Relaxed point defects in GaO2H (Pmn21)

Each is one defect in a periodic cell, named by the atoms that it adds and removes. Nearby atoms may have rearranged, and its site needn't be the most stable one. Unless it was free, the lattice is the bulk crystal's, which may come from another functional.

One O vacancy (Ga24H24O47, charge +2), relaxed in r2SCAN:
95
Lattice="0 0 -9.8097 0 8.6924 -4.9049 8.8739 0 -4.9049" pbc="T T T"
Ga 7.254 7.349 -17.212
O 5.974 8.68 -16.476
O 8.873 4.382 -16.406
O 4.452 6.568 -15.442
O 7.412 6.586 -15.448
Ga 5.914 5.541 -14.689
H 7.401 3.483 -14.582
H 1.473 7.827 -14.592
H 4.449 7.835 -14.608
H 7.441 7.866 -14.63
O 4.449 4.307 -14.003
O 7.407 4.318 -13.982
O 1.471 8.649 -13.96
O 4.452 8.663 -13.993
O 5.93 2.133 -12.963
O 3.048 6.414 -13.007
O 5.942 6.469 -12.981
O 0 6.586 -12.93
Ga 1.62 7.35 -12.306
H 5.973 0.825 -12.165
Ga 4.426 3.114 -12.245
Ga 1.501 3.165 -12.176
Ga 7.34 3.229 -12.215
H 3.015 5.153 -12.157
H 5.894 5.214 -12.165
Ga 4.479 7.506 -12.245
Ga 7.399 7.479 -12.232
H 0 5.183 -12.106
O 8.873 4.363 -11.561
O 2.899 8.682 -11.572
O 2.964 4.354 -11.521
O 5.892 4.387 -11.54
O 7.442 2.159 -10.573
O 1.472 2.196 -10.484
O 4.449 2.181 -10.533
O 1.462 6.586 -10.543
O 4.423 6.569 -10.537
O 7.39 6.563 -10.502
Ga 0 1.119 -9.847
Ga 2.969 1.189 -9.767
Ga 5.93 1.186 -9.789
Ga 0.001 5.544 -9.777
Ga 2.959 5.541 -9.785
Ga 5.885 5.518 -9.82
H 1.473 3.483 -9.677
H 4.421 3.485 -9.707
H 7.425 3.542 -9.667
H 4.425 7.835 -9.703
H 7.4 7.828 -9.686
H 1.433 7.866 -9.726
O 7.442 0.002 -9.116
O 1.467 4.317 -9.076
O 4.424 4.306 -9.1
O 7.412 4.351 -9.073
O 4.422 8.662 -9.088
O 7.402 8.65 -9.056
O 0 2.096 -8.056
O 2.945 2.133 -8.058
O 5.945 2.132 -8.079
O 5.825 6.413 -8.101
O 0 6.472 -8.068
O 2.932 6.468 -8.076
H 0.001 1.376 -7.408
H 2.902 0.827 -7.262
Ga 4.449 3.114 -7.34
Ga 1.535 3.229 -7.31
Ga 7.374 3.166 -7.271
H -0.001 5.203 -7.259
H 2.981 5.214 -7.259
H 5.858 5.154 -7.254
Ga 1.475 7.48 -7.328
Ga 4.394 7.506 -7.34
H 5.94 0.843 -7.243
O 5.933 0.016 -6.637
O 8.873 0.007 -6.634
O 2.981 4.387 -6.633
O 5.909 4.354 -6.616
O 1.432 2.16 -5.667
O 4.425 2.182 -5.627
O 7.403 2.196 -5.579
O 1.483 6.563 -5.598
Ga 2.944 1.185 -4.884
Ga 5.904 1.19 -4.862
Ga 2.988 5.519 -4.916
Ga 0 5.562 -4.886
H 1.449 3.543 -4.762
H 4.452 3.486 -4.802
Ga 0.001 1.329 -4.704
O 1.43 0 -4.21
O 1.461 4.352 -4.167
O 2.93 2.132 -3.174
O 0 2.181 -3.069
H 0 0.838 -2.317
H 2.934 0.844 -2.34
O 2.94 0.017 -1.733

One Ga vacancy (Ga23H24O48, charge -3), relaxed in r2SCAN:
95
Lattice="0 0 -9.8097 0 8.6924 -4.9049 8.8739 0 -4.9049" pbc="T T T"
Ga 7.437 7.558 -17.128
O 7.402 6.536 -15.429
O 4.465 6.551 -15.395
H 7.462 3.025 -14.857
Ga 5.977 5.489 -14.654
H 4.465 7.848 -14.565
H 7.39 7.829 -14.616
H 1.397 7.981 -14.55
O 4.437 4.321 -13.986
O 7.392 4.343 -13.95
O 4.463 8.671 -13.962
O 7.377 8.668 -14.02
O 1.622 8.647 -13.861
O 5.897 2.145 -12.955
O 0.002 6.464 -12.991
O 5.909 6.499 -12.951
O 2.971 6.462 -12.933
Ga 1.467 3.157 -12.291
Ga 7.382 3.227 -12.301
Ga 4.419 3.144 -12.205
H 0.002 5.211 -12.156
Ga 4.436 7.494 -12.205
Ga 7.418 7.504 -12.232
Ga 1.442 7.556 -12.22
H 5.895 0.852 -12.128
H 2.985 5.225 -12.146
H 5.889 5.209 -12.128
O 0.001 4.361 -11.572
O 2.971 4.372 -11.559
O 5.877 0.037 -11.508
O 5.882 4.38 -11.527
O 0.002 8.683 -11.512
O 1.571 2.269 -10.594
O 4.417 2.2 -10.502
O 7.371 2.245 -10.546
O 1.478 6.533 -10.524
O 7.381 6.526 -10.539
O 4.414 6.552 -10.49
H 1.411 3.021 -9.951
Ga 5.912 1.199 -9.787
Ga 5.91 5.573 -9.755
Ga 2.885 1.167 -9.741
H 4.431 3.487 -9.683
H 7.384 3.489 -9.734
Ga 0.003 5.448 -9.737
Ga 2.902 5.488 -9.748
H 1.488 7.831 -9.712
H 4.414 7.848 -9.659
H 7.488 7.985 -9.647
O 4.442 4.319 -9.081
O 7.383 4.319 -9.106
O 1.5 8.668 -9.116
O 4.416 8.672 -9.057
O 1.486 4.345 -9.042
O 7.256 8.649 -8.957
O 2.982 2.143 -8.05
O 5.915 2.129 -8.083
O 0.003 6.466 -8.075
O 0.003 2.232 -8.05
O 2.969 6.498 -8.045
O 5.908 6.462 -8.028
H 0.003 1.29 -7.737
Ga 1.498 3.227 -7.396
Ga 7.411 3.156 -7.388
Ga 4.459 3.144 -7.3
Ga 1.459 7.505 -7.327
Ga 4.443 7.493 -7.3
H 5.918 0.844 -7.225
H 2.983 0.851 -7.222
H 0.002 5.231 -7.235
H 2.989 5.209 -7.222
H 5.893 5.225 -7.241
O 5.906 4.372 -6.655
O 0.001 8.596 -6.666
O 3 0.036 -6.602
O 5.928 0.029 -6.611
O 0.002 4.407 -6.613
O 2.994 4.38 -6.622
O 7.307 2.27 -5.689
O 1.507 2.243 -5.64
O 4.462 2.201 -5.595
O 1.496 6.527 -5.634
Ga 0.001 1.161 -5
Ga 2.967 1.199 -4.882
Ga 0.002 5.563 -4.898
Ga 5.994 1.169 -4.836
H 1.494 3.49 -4.829
H 4.448 3.488 -4.778
Ga 2.967 5.573 -4.849
O 1.495 4.318 -4.201
O 0.002 2.147 -3.234
O 2.964 2.129 -3.177
H 2.959 0.843 -2.32
H 0.002 0.822 -2.123
O 2.95 0.029 -1.707

One Ga vacancy (Ga23H24O48, charge -2, atomic moments summing to 0.9 μB), relaxed in r2SCAN:
95
Lattice="0 0 -9.8097 0 8.6924 -4.9049 8.8739 0 -4.9049" pbc="T T T"
Ga 7.375 7.498 -17.172
O 4.468 6.554 -15.398
O 7.417 6.555 -15.441
H 7.414 3.065 -14.838
Ga 5.974 5.498 -14.649
H 4.461 7.841 -14.563
H 7.405 7.851 -14.61
H 1.306 8.048 -14.556
O 4.438 4.317 -13.98
O 4.455 8.667 -13.96
O 7.395 8.683 -14.012
O 7.391 4.342 -13.946
O 1.567 8.681 -13.85
O 0.003 6.485 -12.986
O 5.919 6.502 -12.953
O 5.899 2.135 -12.949
O 2.995 6.459 -12.949
Ga 1.477 3.162 -12.262
Ga 7.366 3.211 -12.285
Ga 1.503 7.499 -12.266
Ga 4.419 3.135 -12.201
Ga 4.454 7.502 -12.201
Ga 7.425 7.485 -12.214
H 5.906 0.846 -12.124
H 0.002 5.205 -12.135
H 3 5.211 -12.142
H 5.89 5.2 -12.129
O 0.002 4.369 -11.551
O 5.89 0.024 -11.512
O 2.97 4.373 -11.547
O 5.88 4.375 -11.525
O 0.002 8.665 -11.458
O 1.564 2.274 -10.556
O 4.424 2.191 -10.498
O 7.373 2.247 -10.526
O 7.389 6.509 -10.53
O 1.461 6.556 -10.536
O 4.41 6.553 -10.493
H 1.461 3.064 -9.935
Ga 5.913 1.194 -9.776
Ga 5.906 5.558 -9.767
Ga 2.901 1.165 -9.743
H 4.429 3.489 -9.677
H 7.381 3.493 -9.712
Ga 0.002 5.444 -9.732
Ga 2.905 5.499 -9.743
H 4.418 7.839 -9.658
H 1.474 7.852 -9.703
H 7.576 8.05 -9.65
O 4.44 4.317 -9.075
O 7.388 4.321 -9.086
O 1.483 8.684 -9.106
O 4.423 8.667 -9.055
O 1.486 4.341 -9.041
O 7.312 8.681 -8.944
H 0.004 1.431 -8.618
O 5.919 2.124 -8.067
O 0.002 6.453 -8.07
O 2.979 2.134 -8.045
O 2.959 6.503 -8.046
O 5.884 6.457 -8.045
O 0.003 2.128 -7.936
Ga 1.512 3.212 -7.379
Ga 7.401 3.161 -7.357
Ga 4.458 3.134 -7.297
Ga 1.453 7.485 -7.308
Ga 4.425 7.501 -7.297
H 2.974 0.846 -7.22
H 5.934 0.842 -7.215
H 0.002 5.189 -7.245
H 2.987 5.2 -7.223
H 5.878 5.21 -7.238
O 2.988 0.024 -6.608
O 5.938 0.026 -6.599
O 0.002 4.355 -6.638
O 2.997 4.375 -6.619
O 5.907 4.372 -6.642
O 0.001 8.585 -6.638
O 7.313 2.275 -5.65
O 1.505 2.247 -5.62
O 4.454 2.192 -5.591
O 1.49 6.51 -5.625
Ga 0.002 1.244 -4.894
Ga 2.966 1.194 -4.871
Ga 0.003 5.547 -4.887
Ga 2.973 5.56 -4.861
Ga 5.977 1.165 -4.837
H 1.498 3.493 -4.808
H 4.449 3.489 -4.772
O 1.49 4.322 -4.182
O 2.958 2.125 -3.163
O 0.003 2.158 -3.177
H 2.944 0.842 -2.31
H 0.002 0.814 -2.088
O 2.939 0.026 -1.695

One H vacancy (Ga24H23O48, charge -1), loosely relaxed in r2SCAN:
95
Lattice="0 0 -9.8097 0 8.6924 -4.9049 8.8739 0 -4.9049" pbc="T T T"
Ga 7.442 7.549 -17.102
O 8.873 4.359 -16.458
O 7.374 6.533 -15.416
O 4.43 6.554 -15.417
Ga 5.912 5.537 -14.682
H 7.393 3.511 -14.603
H 4.43 7.849 -14.598
H 7.376 7.836 -14.597
H 1.478 7.862 -14.597
O 4.428 4.33 -13.994
O 7.379 4.335 -14
O 1.481 8.684 -13.994
O 4.428 8.674 -13.992
O 7.37 8.661 -13.991
O 5.906 2.137 -12.98
O 0.001 6.462 -12.98
O 2.934 6.497 -12.962
O 5.903 6.482 -12.968
Ga 1.462 3.128 -12.253
Ga 7.407 3.127 -12.243
Ga 4.437 3.158 -12.232
H 0 5.194 -12.167
Ga 1.433 7.549 -12.197
Ga 4.422 7.489 -12.229
Ga 7.396 7.504 -12.24
H 5.904 0.849 -12.144
H 2.939 5.194 -12.146
H 5.919 5.187 -12.142
O 5.898 0.032 -11.529
O 2.957 4.361 -11.55
O 5.919 4.363 -11.538
O 8.873 4.379 -11.517
O 0 8.599 -11.46
O 1.48 2.21 -10.537
O 4.436 2.22 -10.518
O 7.38 2.216 -10.527
O 1.5 6.534 -10.511
O 4.444 6.555 -10.513
O 7.395 6.565 -10.527
Ga 2.952 1.201 -9.788
Ga 5.916 1.194 -9.778
Ga 0.001 5.548 -9.788
Ga 2.962 5.537 -9.777
Ga 5.932 5.553 -9.766
Ga 0.001 1.217 -9.722
H 1.481 3.511 -9.698
H 4.446 3.501 -9.698
H 7.393 3.487 -9.71
H 1.498 7.835 -9.692
H 4.445 7.849 -9.693
H 7.397 7.862 -9.692
O 1.495 4.335 -9.094
O 4.446 4.33 -9.089
O 7.391 4.317 -9.097
O 1.503 8.661 -9.086
O 4.445 8.674 -9.087
O 7.392 8.685 -9.09
O 2.969 2.137 -8.076
O 5.909 2.132 -8.071
O 0 2.255 -8.14
O 0 6.484 -8.074
O 2.971 6.482 -8.063
O 5.941 6.498 -8.057
Ga 1.468 3.128 -7.338
Ga 7.411 3.128 -7.349
Ga 4.438 3.158 -7.326
Ga 1.479 7.503 -7.334
Ga 4.452 7.488 -7.324
H 2.97 0.849 -7.239
H 5.906 0.841 -7.244
H -0.001 5.187 -7.232
H 2.955 5.188 -7.237
H 5.935 5.194 -7.242
O 2.974 0.032 -6.624
O 5.906 0.021 -6.634
O 2.954 4.363 -6.634
O 5.916 4.361 -6.645
O 1.494 2.216 -5.622
O 4.439 2.22 -5.613
O 7.394 2.209 -5.631
O 1.479 6.565 -5.622
Ga 0 1.128 -5.027
Ga 2.958 1.193 -4.874
Ga 5.922 1.201 -4.883
Ga 0.001 5.544 -4.876
Ga 2.941 5.554 -4.861
H 1.481 3.486 -4.805
H 4.428 3.502 -4.793
O 1.482 4.317 -4.192
O 0 2.113 -3.216
O 2.965 2.132 -3.166
H 0 0.841 -2.36
H 2.967 0.841 -2.339
O -0.001 0.022 -1.739
O 2.966 0.021 -1.729

One interstitial H atom (Ga24H25O48, charge -1), loosely relaxed in r2SCAN:
97
Lattice="0 0 -9.8097 0 8.6924 -4.9049 8.8739 0 -4.9049" pbc="T T T"
O 8.839 6.481 -17.885
H 8.837 5.186 -17.061
Ga 7.345 7.493 -17.111
O 8.862 4.363 -16.462
O 4.426 6.549 -15.436
O 7.376 6.53 -15.418
H 1.48 7.872 -14.763
Ga 5.899 5.531 -14.677
Ga 8.867 5.525 -14.687
H 7.399 3.493 -14.611
H 4.424 7.86 -14.6
H 7.364 7.882 -14.578
O 4.444 4.333 -13.992
O 7.39 4.319 -13.998
O 4.424 8.679 -13.997
O 7.348 8.682 -13.957
O 5.932 2.134 -12.968
O 8.864 2.159 -13.008
O 2.992 6.48 -12.982
O 5.927 6.492 -12.969
Ga 1.477 3.159 -12.262
Ga 4.443 3.16 -12.265
Ga 1.479 7.363 -12.28
Ga 7.395 3.16 -12.241
H 2.994 5.185 -12.156
Ga 4.482 7.494 -12.207
Ga 7.424 7.495 -12.236
H 5.846 0.823 -12.129
H 8.631 0.829 -12.106
H 5.913 5.2 -12.15
O 2.969 4.362 -11.558
O 5.915 4.374 -11.552
O 5.787 0.025 -11.507
O 8.357 0.185 -11.402
O 1.481 2.276 -10.558
O 4.419 2.23 -10.539
O 7.338 2.333 -10.459
O 1.479 6.496 -10.528
O 4.457 6.531 -10.515
O 7.403 6.55 -10.532
Ga 0.017 1.212 -9.809
Ga 2.943 1.212 -9.808
Ga 5.885 1.199 -9.782
Ga 8.839 1.201 -9.809
Ga 2.965 5.526 -9.783
Ga 5.932 5.531 -9.773
Ga 8.862 5.523 -9.793
H 1.478 7.847 -9.772
H 7.355 3.431 -9.738
H 1.479 3.496 -9.718
H 4.433 3.493 -9.707
H 4.468 7.882 -9.673
H 7.408 7.859 -9.695
O 1.48 0.034 -9.32
O 1.479 8.667 -9.158
O 1.479 4.315 -9.086
O 4.441 4.319 -9.093
O 7.388 4.333 -9.088
O 4.483 8.682 -9.052
O 7.407 8.678 -9.091
O 5.902 2.134 -8.063
O 2.968 2.161 -8.103
O 0.002 6.469 -8.088
O 2.955 6.472 -8.085
O 5.905 6.49 -8.067
Ga 1.478 3.113 -7.353
Ga 7.392 3.159 -7.358
Ga 1.476 7.49 -7.365
Ga 4.438 3.161 -7.336
Ga 4.412 7.495 -7.33
H 3.201 0.83 -7.202
H 5.986 0.822 -7.225
H 0.013 5.175 -7.246
H 2.944 5.175 -7.247
H 5.919 5.2 -7.245
H 1.48 0.099 -7.001
O 6.045 0.023 -6.603
O 0.003 4.356 -6.64
O 2.953 4.357 -6.641
O 5.916 4.373 -6.647
O 3.477 0.188 -6.497
O 1.479 2.215 -5.626
O 7.411 2.228 -5.632
O 4.495 2.335 -5.553
O 1.481 6.515 -5.649
Ga 2.994 1.202 -4.903
Ga 5.946 1.197 -4.877
Ga 2.97 5.52 -4.886
H 4.477 3.427 -4.835
H 1.479 3.489 -4.808
O 1.478 4.316 -4.188
O -0.001 2.135 -3.195
O 2.959 2.136 -3.192
H 0.008 0.842 -2.389
H 2.951 0.84 -2.389
O 0.02 0.018 -1.786
O 2.937 0.015 -1.787

O in place of one Ga atom (Ga23H24O49, charge +2, atomic moments summing to 0.8 μB), relaxed in r2SCAN:
96
Lattice="0 0 -9.8097 0 8.6924 -4.9049 8.8739 0 -4.9049" pbc="T T T"
Ga 7.403 7.51 -17.059
O 7.398 6.528 -15.436
O 4.469 6.576 -15.427
Ga 5.915 5.533 -14.66
H 7.301 3.496 -14.601
H 4.516 7.799 -14.568
H 7.402 7.836 -14.605
H 1.456 7.854 -14.561
O 4.444 4.318 -13.989
O 7.387 4.301 -13.99
O 7.406 8.66 -14.009
O 1.643 8.542 -13.861
O 4.516 8.622 -13.942
O 0.006 6.405 -12.988
O 5.939 6.458 -12.951
O 5.931 2.128 -12.94
O 3.018 6.391 -12.93
H 8.872 5.519 -12.472
Ga 1.433 3.306 -12.403
H 0.002 5.554 -12.422
Ga 4.386 3.117 -12.202
Ga 7.305 3.279 -12.188
H 5.858 5.244 -12.173
Ga 1.563 7.471 -12.242
Ga 4.462 7.487 -12.204
Ga 7.391 7.532 -12.246
H 5.934 0.865 -12.109
H 2.979 5.188 -12.133
O 8.869 4.251 -11.62
O 8.864 8.577 -11.613
O 0.012 8.684 -11.582
O 5.905 0.03 -11.505
O 0.014 4.296 -11.534
O 2.922 4.329 -11.521
O 5.844 4.396 -11.544
O 7.399 2.191 -10.565
O 7.404 6.526 -10.555
O 4.369 2.177 -10.475
O 1.482 6.551 -10.543
O 4.448 6.581 -10.49
O 1.306 2.135 -10.304
Ga 0.011 5.449 -9.936
Ga 5.922 1.2 -9.776
Ga 5.908 5.503 -9.836
Ga 2.975 5.589 -9.757
O 0.198 1.699 -9.65
H 4.408 3.504 -9.672
H 7.391 3.471 -9.735
H 7.351 7.639 -9.738
H 1.462 7.835 -9.716
H 4.394 7.837 -9.654
Ga 3.011 1.026 -9.639
H 1.592 3.583 -9.648
O 4.447 4.341 -9.081
O 7.398 4.316 -9.145
O 1.532 4.371 -9.059
O 1.459 8.656 -9.104
O 7.142 8.413 -9.01
O 4.376 8.67 -9.04
O 0.116 2.147 -8.357
O 5.945 2.15 -8.08
O 0.002 6.377 -8.127
O 5.924 6.566 -8.13
O 2.954 2.149 -8.047
O 2.971 6.516 -8.043
Ga 7.44 3.211 -7.414
H 0.037 0.709 -7.348
Ga 4.469 3.121 -7.32
Ga 1.573 3.282 -7.274
Ga 1.479 7.52 -7.314
Ga 4.402 7.574 -7.286
H 2.967 0.831 -7.182
H 5.927 0.837 -7.205
H 3.035 5.238 -7.236
H 5.919 5.169 -7.24
O 2.994 0.007 -6.592
O 5.917 0.015 -6.607
O 3.037 4.4 -6.632
O 5.931 4.378 -6.643
O 1.48 2.195 -5.655
O 7.168 2.266 -5.672
O 1.484 6.497 -5.662
O 4.449 2.197 -5.595
Ga 0.012 5.448 -5.064
Ga 0 1.197 -4.858
Ga 2.936 1.182 -4.856
H 1.494 3.456 -4.872
Ga 2.984 5.559 -4.88
Ga 5.873 1.104 -4.811
H 4.453 3.491 -4.781
O 1.484 4.308 -4.276
O 0.014 2.144 -3.173
O 2.888 2.136 -3.13
H 2.899 0.893 -2.266
H -0.001 0.784 -2.229
O 2.919 0.062 -1.661

O in place of one H atom (Ga24H23O49, charge +1), loosely relaxed in r2SCAN:
96
Lattice="0 0 -9.8097 0 8.6924 -4.9049 8.8739 0 -4.9049" pbc="T T T"
O 8.86 6.561 -17.869
Ga 7.29 7.385 -17.227
O 5.956 8.682 -16.479
O 7.398 6.569 -15.462
O 4.442 6.574 -15.426
Ga 8.867 1.071 -14.81
Ga 5.917 5.541 -14.705
Ga 8.873 5.539 -14.698
H 7.41 3.477 -14.583
H 1.492 7.808 -14.608
H 4.445 7.848 -14.609
H 7.423 7.887 -14.65
O 4.443 4.325 -13.994
O 7.408 4.307 -13.979
O 1.469 8.656 -14.001
O 4.445 8.677 -13.996
O 5.949 2.142 -12.955
O 2.985 6.48 -12.971
O 5.918 6.451 -12.986
O 8.336 0.816 -12.26
Ga 7.388 7.478 -12.276
H 5.962 0.829 -12.167
Ga 4.433 3.135 -12.242
Ga 1.504 3.163 -12.198
Ga 7.341 3.244 -12.18
H 5.878 5.246 -12.182
Ga 1.534 7.477 -12.241
Ga 4.458 7.503 -12.233
H 0.01 5.183 -12.128
H 2.971 5.182 -12.139
O 5.876 4.397 -11.552
O 0.008 4.376 -11.524
O 2.96 4.367 -11.521
O 7.389 6.507 -10.569
O 1.467 2.192 -10.504
O 4.443 2.196 -10.529
O 7.403 2.291 -10.468
O 1.477 6.558 -10.517
O 4.429 6.565 -10.519
Ga 2.96 1.191 -9.761
Ga 5.923 1.207 -9.775
Ga 2.956 5.533 -9.784
Ga 5.893 5.512 -9.814
Ga 8.872 5.556 -9.763
H 7.31 7.769 -9.835
H 1.462 3.461 -9.665
H 4.419 3.483 -9.699
H 7.405 3.496 -9.673
H 4.436 7.835 -9.697
H 1.486 7.874 -9.681
O 7.323 8.599 -9.23
O 7.413 0.005 -9.121
O 1.454 4.285 -9.055
O 4.425 4.307 -9.095
O 7.404 4.354 -9.065
O 1.495 8.687 -9.066
O 4.432 8.665 -9.08
O 0.012 2.048 -8.052
O 5.934 2.142 -8.062
O 5.841 6.424 -8.095
O 0.001 6.454 -8.079
O 2.947 6.45 -8.065
O 2.953 2.145 -8.044
H 5.93 0.842 -7.268
Ga 4.457 3.141 -7.325
Ga 7.395 3.168 -7.307
H 0.014 5.205 -7.272
H 2.998 5.246 -7.252
H 5.88 5.163 -7.253
Ga 1.484 7.483 -7.344
Ga 4.408 7.508 -7.334
H 2.97 0.846 -7.228
Ga 1.567 3.227 -7.249
O 5.931 0.009 -6.673
O 8.871 0.005 -6.692
O 0.015 4.353 -6.667
O 2.993 0.021 -6.626
O 3.006 4.406 -6.621
O 5.918 4.359 -6.621
O 0.283 0.16 -6.46
O 4.456 2.205 -5.614
O 7.417 2.205 -5.603
O 1.521 2.29 -5.567
O 1.469 6.567 -5.613
Ga 2.977 1.198 -4.859
Ga 5.923 1.189 -4.875
Ga 2.968 5.557 -4.871
Ga 0.03 1.301 -4.797
H 1.495 3.538 -4.751
H 4.444 3.504 -4.793
O 1.472 4.372 -4.151
O 2.96 2.138 -3.15
O 0.014 2.157 -3.109
H 0.003 0.851 -2.382
H 2.95 0.841 -2.328
O 2.95 0.014 -1.725

O in place of one H atom (Ga24H23O49, charge -1), loosely relaxed in r2SCAN:
96
Lattice="0 0 -9.8097 0 8.6924 -4.9049 8.8739 0 -4.9049" pbc="T T T"
O 8.867 6.469 -17.9
Ga 7.382 7.477 -17.158
H 8.867 5.158 -17.045
O 8.867 4.353 -16.423
O 8.867 8.5 -16.295
O 4.411 6.56 -15.432
O 7.371 6.567 -15.441
Ga 5.888 5.578 -14.706
Ga 8.868 5.551 -14.693
H 7.349 3.601 -14.567
H 1.491 7.832 -14.637
H 4.413 7.848 -14.606
H 7.384 7.846 -14.614
Ga 8.866 1.227 -14.476
O 4.413 4.322 -14.001
O 7.293 4.44 -14.039
O 1.508 8.635 -14.006
O 4.424 8.67 -13.998
O 7.373 8.665 -13.988
O 8.866 2.771 -13.343
O 5.927 2.131 -12.979
O 2.966 6.473 -12.981
O 5.896 6.485 -12.974
O 8.867 6.468 -12.989
Ga 1.48 7.477 -12.253
H 5.924 0.842 -12.152
O 8.868 1.055 -12.246
Ga 1.475 3.112 -12.206
Ga 4.443 3.146 -12.242
Ga 7.412 3.093 -12.195
H 2.961 5.161 -12.162
H 5.929 5.18 -12.162
Ga 4.429 7.498 -12.238
Ga 7.392 7.486 -12.244
H 8.866 5.15 -12.1
O 2.972 4.347 -11.552
O 5.914 0.021 -11.542
O 5.924 4.356 -11.549
O 8.867 8.652 -11.536
O 8.867 4.378 -11.446
O 1.472 2.156 -10.536
O 4.434 2.205 -10.524
O 7.363 2.237 -10.463
O 7.383 6.541 -10.535
O 1.491 6.568 -10.536
O 4.45 6.563 -10.528
Ga 2.943 1.194 -9.797
Ga 5.903 1.184 -9.771
Ga 8.868 1.2 -9.802
Ga 5.919 5.528 -9.781
Ga 8.869 5.529 -9.778
Ga 2.975 5.578 -9.801
H 4.437 3.499 -9.705
H 7.374 3.501 -9.657
H 1.513 3.601 -9.663
H 1.478 7.845 -9.71
H 4.448 7.848 -9.701
H 7.37 7.831 -9.732
O 4.448 4.321 -9.096
O 7.377 4.332 -9.056
O 1.568 4.44 -9.134
O 7.352 8.634 -9.102
O 1.487 8.667 -9.085
O 4.438 8.672 -9.094
O 2.934 2.131 -8.077
O 5.894 2.118 -8.062
O 8.868 2.141 -8.082
O 2.966 6.49 -8.072
O 5.897 6.473 -8.075
Ga 1.452 3.094 -7.294
Ga 4.417 3.143 -7.338
Ga 7.389 3.111 -7.301
H 2.933 5.175 -7.255
H 5.9 5.159 -7.258
Ga 1.47 7.486 -7.34
Ga 4.432 7.497 -7.333
H 2.938 0.84 -7.246
H 5.901 0.837 -7.246
H 8.869 0.794 -7.18
O 2.946 0.021 -6.636
O 5.895 0.009 -6.642
O 5.888 4.345 -6.648
O 2.937 4.354 -6.644
O 1.498 2.241 -5.558
O 4.428 2.206 -5.618
O 7.388 2.156 -5.632
O 1.478 6.542 -5.631
Ga 2.958 1.185 -4.866
Ga 5.919 1.194 -4.892
Ga 2.939 5.526 -4.876
H 1.488 3.495 -4.755
H 4.424 3.499 -4.8
O 1.483 4.329 -4.151
O 2.97 2.118 -3.158
H 2.961 0.838 -2.341
O 2.965 0.01 -1.737

Ga in place of one O atom (Ga25H24O47, charge +5), relaxed in r2SCAN:
96
Lattice="0 0 -9.8097 0 8.6924 -4.9049 8.8739 0 -4.9049" pbc="T T T"
Ga 7.275 7.296 -17.251
O 8.868 4.323 -16.555
O 6.078 8.69 -16.41
O 7.577 6.488 -15.463
O 4.506 6.58 -15.427
H 7.187 8.587 -15.153
H 7.298 3.042 -14.789
Ga 8.844 4.986 -14.794
Ga 8.836 1.055 -14.708
Ga 5.96 5.546 -14.65
H 1.46 7.795 -14.554
H 4.531 7.864 -14.608
O 4.459 4.31 -14
O 7.336 4.279 -13.987
O 1.455 8.647 -13.955
O 5.892 2.099 -12.956
O 8.836 2.097 -12.983
O 3.083 6.428 -13.011
O 5.969 6.561 -12.992
O 0.024 6.543 -12.941
Ga 1.516 3.173 -12.283
Ga 4.394 3.151 -12.286
Ga 7.267 3.301 -12.318
Ga 1.646 7.347 -12.35
H 0.011 5.211 -12.168
H 5.822 5.249 -12.156
Ga 4.474 7.519 -12.219
H 6.063 0.835 -12.125
H 2.993 5.17 -12.148
Ga 7.357 7.427 -12.052
O 5.83 4.43 -11.555
O 8.862 4.361 -11.564
O 2.881 8.676 -11.565
O 2.918 4.358 -11.536
O 4.302 2.261 -10.561
O 7.233 2.375 -10.606
O 1.387 6.46 -10.609
O 1.43 2.202 -10.493
O 4.37 6.57 -10.511
O 7.382 6.534 -10.426
H 1.501 3.043 -9.887
Ga 5.748 1.407 -9.816
Ga 8.751 1.806 -9.761
Ga 2.928 5.466 -9.75
Ga 5.824 5.524 -9.798
Ga 8.871 5.511 -9.771
Ga 2.959 1.132 -9.736
H 4.338 3.505 -9.71
H 7.258 3.623 -9.741
Ga 0.164 7.489 -9.651
H 4.405 7.801 -9.685
H 7.378 7.801 -9.653
O 7.788 0.159 -9.495
O 4.508 0.012 -9.103
O 1.483 4.273 -9.079
O 4.402 4.303 -9.07
O 7.372 4.365 -9.061
H 2.315 7.894 -9.132
O 4.402 8.64 -9.065
O 1.627 8.599 -9.04
O 7.385 8.635 -9.041
O 2.939 2.11 -8.063
O 5.934 2.115 -8.079
O 5.808 6.417 -8.08
O 2.901 6.522 -8.07
O 8.858 2.152 -7.99
O 0.002 6.6 -8.032
H 0.001 1.365 -7.444
Ga 7.334 3.202 -7.363
Ga 1.533 3.253 -7.399
H 2.882 0.826 -7.259
Ga 4.425 3.126 -7.323
H 0.009 5.161 -7.254
Ga 4.409 7.503 -7.317
H 5.949 0.846 -7.237
H 8.855 0.848 -7.249
H 5.834 5.15 -7.235
H 2.975 5.201 -7.241
Ga 1.513 7.484 -7.115
O 5.947 0.032 -6.609
O 8.845 0.04 -6.61
O 5.91 4.344 -6.615
O 2.97 4.388 -6.626
O 1.424 2.159 -5.733
O 4.427 2.184 -5.633
O 7.367 2.205 -5.587
O 1.488 6.543 -5.513
Ga 2.947 1.243 -4.916
Ga 3.046 5.523 -4.9
Ga 5.834 1.133 -4.823
H 4.483 3.502 -4.811
H 1.552 3.579 -4.84
O 1.478 4.327 -4.189
O 2.919 2.118 -3.195
H 2.937 0.854 -2.32
O 2.956 0.045 -1.677
